Relaxed structures from a DFT study of the reaction C2H5* → H* + C2H4(g) (β-hydride elimination; the group's β H atom goes to a surface As atom that is bonded to its site) at the two atoms of one dimer (As-C2H5 and bare As) on otherwise clean GaAs(001)-c(4×4)β

They can include metastable forms and reference structures, such as a clean host or a free molecule. Learned potentials proposed many of the starting structures, and made any amorphous part.

A slab (As38C2Ga24H17), relaxed in r2SCAN+rVV10 with the first 28 atoms held:
81
Lattice="11.2954 0 0 0 11.2954 0 0 0 27.5" pbc="T T F"
H 0.589 0.589 6
H 6.237 0.589 6
H 2.235 2.235 6
H 7.882 2.235 6
H 5.058 5.058 6
H 10.706 5.058 6
H 0.589 6.237 6
H 6.237 6.237 6
H 2.235 7.882 6
H 7.882 7.882 6
H 5.058 10.706 6
H 10.706 10.706 6
As 1.412 1.412 6.994
As 7.06 1.412 6.994
As 4.236 4.236 6.994
As 9.883 4.236 6.994
As 1.412 7.06 6.994
As 7.06 7.06 6.994
As 4.236 9.883 6.994
As 9.883 9.883 6.994
Ga 2.824 0 8.406
Ga 8.472 0 8.406
Ga 0 2.824 8.406
Ga 5.648 2.824 8.406
Ga 2.824 5.648 8.406
Ga 8.472 5.648 8.406
Ga 0 8.472 8.406
Ga 5.648 8.472 8.406
As 9.874 1.429 9.814
As 4.229 1.477 9.818
As 1.477 4.229 9.818
As 7.09 4.206 9.818
As 4.206 7.09 9.818
As 9.881 7.109 9.819
As 1.429 9.875 9.814
As 7.109 9.881 9.819
Ga 0.035 0.035 11.231
Ga 5.693 0.06 11.178
Ga 5.619 5.619 11.191
Ga 0.06 5.693 11.178
Ga 2.925 2.925 11.301
Ga 8.548 2.875 11.251
Ga 2.875 8.549 11.251
Ga 8.588 8.588 11.27
As 7.082 7.082 12.477
As 1.472 1.472 12.588
As 10.032 4.231 12.59
As 4.231 10.032 12.59
As 7.118 1.444 12.652
As 1.444 7.119 12.652
As 4.293 4.293 12.829
As 9.964 9.964 12.778
Ga 8.519 5.642 13.789
Ga 5.642 8.52 13.788
Ga 2.839 0.113 14.086
Ga 0.113 2.839 14.086
Ga 8.633 0.233 14.17
Ga 5.641 2.67 14.175
Ga 2.67 5.642 14.175
Ga 0.233 8.633 14.17
As 9.835 7.023 15.3
As 7.023 9.835 15.3
As 7.339 4.215 15.374
As 4.216 7.339 15.374
As 4.164 1.428 15.684
As 10.189 1.413 15.662
As 1.427 4.165 15.684
As 1.413 10.189 15.662
As 6.324 6.324 16.35
As 9.096 3.326 16.826
As 10.81 5.263 16.797
As 8.108 8.109 16.761
As 3.327 9.096 16.825
As 5.263 10.811 16.797
H 3.865 5.083 17.733
H 5.122 3.848 17.751
C 4.781 4.765 18.236
C 5.845 5.847 18.205
H 6.774 5.533 18.684
H 5.512 6.774 18.676
H 4.525 4.52 19.269

A slab (As38Ga24H13, net moment 1 μB), relaxed in r2SCAN+rVV10 with the first 28 atoms held:
75
Lattice="11.2954 0 0 0 11.2954 0 0 0 27.5" pbc="T T F"
H 0.589 0.589 6
H 6.237 0.589 6
H 2.235 2.235 6
H 7.882 2.235 6
H 5.058 5.058 6
H 10.706 5.058 6
H 0.589 6.237 6
H 6.237 6.237 6
H 2.235 7.882 6
H 7.882 7.882 6
H 5.058 10.706 6
H 10.706 10.706 6
As 1.412 1.412 6.994
As 7.06 1.412 6.994
As 4.236 4.236 6.994
As 9.883 4.236 6.994
As 1.412 7.06 6.994
As 7.06 7.06 6.994
As 4.236 9.883 6.994
As 9.883 9.883 6.994
Ga 2.824 0 8.406
Ga 8.472 0 8.406
Ga 0 2.824 8.406
Ga 5.648 2.824 8.406
Ga 2.824 5.648 8.406
Ga 8.472 5.648 8.406
Ga 0 8.472 8.406
Ga 5.648 8.472 8.406
As 9.876 1.428 9.823
As 4.22 1.472 9.817
As 1.466 4.221 9.816
As 7.096 4.198 9.82
As 4.222 7.082 9.806
As 9.881 7.116 9.815
As 1.426 9.877 9.817
As 7.108 9.895 9.818
Ga 0.024 0.025 11.249
Ga 5.687 0.064 11.186
Ga 5.633 5.618 11.187
Ga 0.039 5.68 11.174
Ga 2.895 8.545 11.226
Ga 2.892 2.896 11.301
Ga 8.542 2.867 11.272
Ga 8.617 8.628 11.259
As 7.105 7.123 12.43
As 1.438 1.456 12.625
As 9.996 4.254 12.618
As 1.483 7.083 12.593
As 4.232 10.022 12.59
As 7.103 1.439 12.679
As 4.286 4.268 12.779
As 9.986 9.956 12.826
Ga 8.525 5.766 13.814
Ga 5.683 8.522 13.77
Ga 2.843 0.092 14.099
Ga 0.062 2.845 14.113
Ga 2.655 5.572 14.128
Ga 0.311 8.568 14.142
Ga 8.61 0.223 14.204
Ga 5.608 2.691 14.179
As 4.3 7.188 15.25
As 7.153 4.451 15.316
As 10.04 6.969 15.264
As 6.946 9.827 15.375
As 4.115 1.458 15.688
As 10 1.566 15.719
As 1.482 4.09 15.68
As 1.52 10.045 15.662
As 10.853 5.252 16.742
As 8.923 3.513 16.803
As 5.952 6.136 16.767
As 3.408 8.937 16.779
As 5.195 10.817 16.783
As 7.582 8.036 16.983
H 6.641 8.637 18.046
